Relaxed crystal structures

LiNiF3 (Imm2), relaxed in r2SCAN+U:
{"group": "Imm2", "cell": {"a": 2.95, "b": 3.949, "c": 9.032}, "sites": [["Ni", "2a", 0, 0, 0], ["Li", "2a", 0, 0, 0.3114], ["F", "2b", 0, 0.5, 0.9658], ["F", "2b", 0, 0.5, 0.3494], ["F", "2b", 0, 0.5, 0.6525]]}

LiNiF2 (I41/amd), relaxed in r2SCAN+U:
{"group": "I4_1/amd", "origin": 1, "cell": {"a": 4.036, "c": 9.881}, "sites": [["Ni", "4a", 0, 0, 0], ["Li", "4b", 0, 0, 0.5], ["F", "8e", 0, 0, 0.2843]]}

LiNiF2 (C2/m), relaxed in r2SCAN+U:
{"group": "C2/m", "cell": {"a": 11.807, "b": 2.874, "c": 4.971, "beta": 98.58}, "sites": [["Li", "2a", 0, 0, 0], ["Li", "2d", 0, 0.5, 0.5], ["Ni", "4i", 0.2494, 0, 0.8022], ["F", "4i", 0.0916, 0, 0.7008], ["F", "4i", 0.4065, 0, 0.8029]]}
